Relaxed structures from a DFT study of a free-standing (110) film of 4 cation layers cut from rutile (P42/mnm) TiO2; 2×1 cell, with 1 × (O replaced by 2 F) on each face per 38 Å² cell

They can include metastable forms, forms that only their symmetry keeps from distorting, and reference structures, such as a clean host or a free molecule. Many lattices were held, and may come from another functional. Learned potentials proposed many of the starting structures, and made any amorphous part.

A film (4 F, 30 O and 16 Ti atoms), relaxed in r2SCAN+rVV10:
50
Lattice="5.9013 0 0 0 6.4826 0 0 0 27.8" pbc="T T F"
F 2.977 6.458 6.988
F 0.024 3.229 7.722
O 2.975 3.23 7.769
Ti 2.975 6.466 8.739
O 1.467 1.238 8.907
O 4.483 1.238 8.907
Ti 1.591 3.226 8.932
Ti 4.359 3.226 8.933
O 1.466 5.217 8.916
O 4.484 5.217 8.917
Ti 0.024 6.471 9.241
O 2.975 3.227 10.246
O 0.024 3.227 10.255
O 0.025 0.001 11.014
O 2.976 0 11.01
Ti 0.024 3.239 12.085
O 1.498 4.509 12.249
O 4.452 4.509 12.25
O 1.499 1.973 12.262
O 4.452 1.972 12.261
Ti 1.574 6.481 12.302
Ti 4.376 6.482 12.301
Ti 2.974 3.242 12.356
O 2.976 6.481 13.547
O 0.025 0 13.554
O 2.976 3.256 14.245
O 0.026 3.257 14.252
Ti 0.025 0.018 15.443
O 1.501 1.284 15.538
O 4.45 1.284 15.537
Ti 1.427 3.261 15.497
Ti 4.527 3.26 15.497
O 1.503 5.229 15.548
O 4.45 5.23 15.548
Ti 2.976 0.017 15.713
O 0.025 3.256 16.789
O 2.977 3.254 16.784
O 2.977 0.025 17.543
O 0.026 0.024 17.552
Ti 2.977 3.263 18.557
Ti 1.411 0.024 18.865
Ti 4.544 0.024 18.865
O 1.534 2.013 18.889
O 4.42 2.013 18.891
O 1.535 4.516 18.882
O 4.419 4.516 18.883
Ti 0.026 3.267 19.06
O 0.027 0.021 20.028
F 2.977 0.022 20.076
F 0.031 3.273 20.812

A film (4 F, 30 O and 16 Ti atoms), relaxed in r2SCAN+rVV10:
50
Lattice="5.9013 0 0 0 6.4826 0 0 0 27.9" pbc="T T F"
F 2.935 6.467 7.017
O 2.937 3.238 7.819
F 5.888 3.237 7.772
Ti 2.938 6.474 8.766
O 1.431 1.245 8.952
O 4.444 1.244 8.951
Ti 1.554 3.234 8.984
Ti 4.321 3.235 8.983
O 1.431 5.226 8.959
O 4.445 5.226 8.959
Ti 5.889 6.478 9.289
O 2.938 3.235 10.296
O 5.888 3.235 10.305
O 2.938 0.005 11.052
O 5.889 0.005 11.06
Ti 5.89 3.245 12.137
Ti 1.549 0.005 12.342
Ti 4.327 0.005 12.341
O 1.461 1.977 12.31
O 4.416 1.976 12.31
O 1.461 4.515 12.301
O 4.415 4.515 12.302
Ti 2.939 3.247 12.417
O 2.938 0.004 13.588
O 5.889 0.004 13.601
O 2.939 3.255 14.296
O 5.889 3.256 14.305
Ti 5.889 0.015 15.441
O 1.46 1.276 15.615
O 4.416 1.276 15.615
Ti 1.386 3.258 15.561
Ti 4.49 3.258 15.56
O 1.462 5.234 15.622
O 4.416 5.235 15.621
Ti 2.938 0.016 15.845
O 2.939 3.253 16.834
O 5.89 3.254 16.836
F 5.89 0.019 17.591
O 2.94 0.02 17.656
Ti 2.94 3.258 18.612
O 1.491 2.011 18.943
O 4.388 2.011 18.943
O 1.492 4.509 18.937
O 4.387 4.509 18.937
Ti 1.502 0.019 19.139
Ti 4.377 0.019 19.139
Ti 5.89 3.261 19.134
O 5.89 0.016 20.129
O 2.94 0.017 20.222
F 5.891 3.267 20.883

A film (4 F, 30 O and 16 Ti atoms), relaxed in r2SCAN+rVV10:
50
Lattice="5.9013 0 0 0 6.4826 0 0 0 27.8" pbc="T T F"
F 2.948 6.45 6.978
F 2.951 3.226 7.724
O 0 3.225 7.761
Ti 2.951 6.459 8.731
O 1.454 1.231 8.903
O 4.447 1.231 8.902
Ti 1.378 3.22 8.928
Ti 4.523 3.219 8.928
O 1.453 5.213 8.915
O 4.449 5.213 8.915
Ti 0 6.465 9.237
O 0 3.219 10.245
O 2.951 3.221 10.245
O 0 6.479 11.006
O 2.951 6.477 11.014
Ti 2.952 3.232 12.071
O 1.471 4.503 12.247
O 4.431 4.503 12.247
O 1.472 1.968 12.261
O 4.431 1.968 12.261
Ti 1.553 6.475 12.301
Ti 4.35 6.475 12.302
Ti 0.002 3.236 12.364
O 0.001 6.476 13.549
O 2.951 6.475 13.549
O 0 3.253 14.251
O 2.952 3.254 14.25
Ti 0.003 0.012 15.436
O 1.472 1.279 15.538
O 4.431 1.279 15.538
Ti 1.557 3.255 15.504
Ti 4.354 3.256 15.493
O 1.472 5.227 15.552
O 4.432 5.227 15.552
Ti 2.953 0.014 15.728
O 0.001 3.251 16.793
O 2.952 3.252 16.786
O 0.002 0.027 17.555
O 2.952 0.026 17.554
Ti 0.001 3.265 18.562
Ti 1.38 0.028 18.872
Ti 4.525 0.027 18.87
O 1.456 2.016 18.896
O 4.45 2.016 18.895
O 1.455 4.517 18.885
O 4.45 4.517 18.884
Ti 2.953 3.269 19.068
O 0.002 0.023 20.038
F 2.953 0.022 20.075
F 2.956 3.278 20.822
